Relaxed structures: F-43m ScNiSb(110) on F-43m GaSb(110)

1 cell of ScNiSb(110) on 1 of GaSb(110), with [1-10] along [1-10]; the film is strained by +0.7% and +0.7% in the plane and −0.4% along its normal. The learned potential PET-MAD placed the film on the substrate, for up to three pairs of terminations. DFT then relaxed up to 6 Å on each side of the interface, with the rest of the substrate held and the rest of the film rigid, and the same atoms of each slab alone.

The interface (11 Ga, 11 Ni, 22 Sb and 11 Sc atoms), relaxed in r2SCAN+rVV10:
55
Lattice="4.3202 0 0 0 6.1097 0 0 0 60.48" pbc="T T F"
Sb 2.155 1.736 7.51
Ga 4.313 0.458 8.29
Ga 2.165 3.026 9.848
Sb 0.003 4.568 9.976
Ga 0.003 0.015 12.119
Sb 2.163 1.552 12.083
Ga 2.16 3.055 14.265
Sb 0 4.582 14.265
Ga 0 0 16.425
Sb 2.16 1.527 16.425
Ga 2.16 3.055 18.585
Sb 0 4.582 18.585
Ga 0 0 20.745
Sb 2.16 1.527 20.745
Ga 2.16 3.055 22.905
Sb 0 4.582 22.905
Ga 4.317 0.012 25.047
Sb 2.157 1.531 25.066
Ga 2.154 3.032 27.24
Sb 4.314 4.556 27.177
Ga 4.31 6.028 29.314
Sb 2.15 1.624 29.462
Sc 4.309 1.542 31.614
Ni 2.149 3.021 31.612
Sb 4.309 4.53 31.569
Ni 4.309 0.006 33.69
Sb 2.149 1.521 33.717
Sc 2.149 4.589 33.682
Sc 4.309 1.534 35.834
Ni 2.149 3.056 35.829
Sb 4.309 4.58 35.826
Ni 4.31 0.004 37.961
Sb 2.149 1.525 37.961
Sc 2.148 4.586 37.961
Sc 4.309 1.531 40.096
Ni 2.15 3.059 40.096
Sb 4.309 4.58 40.096
Ni 4.31 0.004 42.231
Sb 2.149 1.525 42.231
Sc 2.148 4.586 42.231
Sc 4.309 1.531 44.366
Ni 2.15 3.059 44.366
Sb 4.309 4.58 44.366
Ni 4.31 0.004 46.502
Sb 2.149 1.525 46.501
Sc 2.148 4.586 46.501
Sc 4.31 1.535 48.617
Ni 2.15 3.061 48.615
Sb 4.309 4.582 48.618
Ni 4.311 0.013 50.727
Sb 2.148 1.519 50.741
Sc 2.152 4.596 50.772
Ni 2.152 3.155 52.713
Sc 4.309 1.573 52.808
Sb 4.31 4.604 53.011

The strained slab of F-43m ScNiSb(110) alone (11 Ni, 11 Sb and 11 Sc atoms), relaxed in r2SCAN+rVV10:
33
Lattice="4.3202 0 0 0 6.1097 0 0 0 34.56" pbc="T T F"
Sb 4.307 4.632 6.502
Sc 4.306 1.592 6.697
Ni 2.147 3.118 6.806
Sc 2.146 4.587 8.726
Ni 4.306 0.051 8.762
Sb 2.146 1.506 8.755
Sc 4.306 1.539 10.882
Ni 2.146 3.049 10.888
Sb 4.306 4.581 10.875
Sb 2.146 1.519 13.009
Sc 2.146 4.58 13.009
Ni 4.307 6.108 13.01
Sc 4.306 1.525 15.145
Ni 2.147 3.054 15.145
Sb 4.306 4.574 15.145
Sb 2.146 1.519 17.28
Sc 2.146 4.58 17.28
Ni 4.307 6.108 17.28
Sc 4.306 1.525 19.415
Ni 2.147 3.054 19.415
Sb 4.306 4.574 19.415
Sb 2.146 1.519 21.55
Sc 2.146 4.58 21.55
Ni 4.307 6.108 21.55
Sc 4.308 1.529 23.666
Ni 2.147 3.055 23.663
Sb 4.306 4.577 23.666
Ni 4.308 0.008 25.776
Sb 2.145 1.513 25.79
Sc 2.15 4.59 25.821
Ni 2.15 3.149 27.762
Sc 4.306 1.567 27.857
Sb 4.308 4.598 28.059
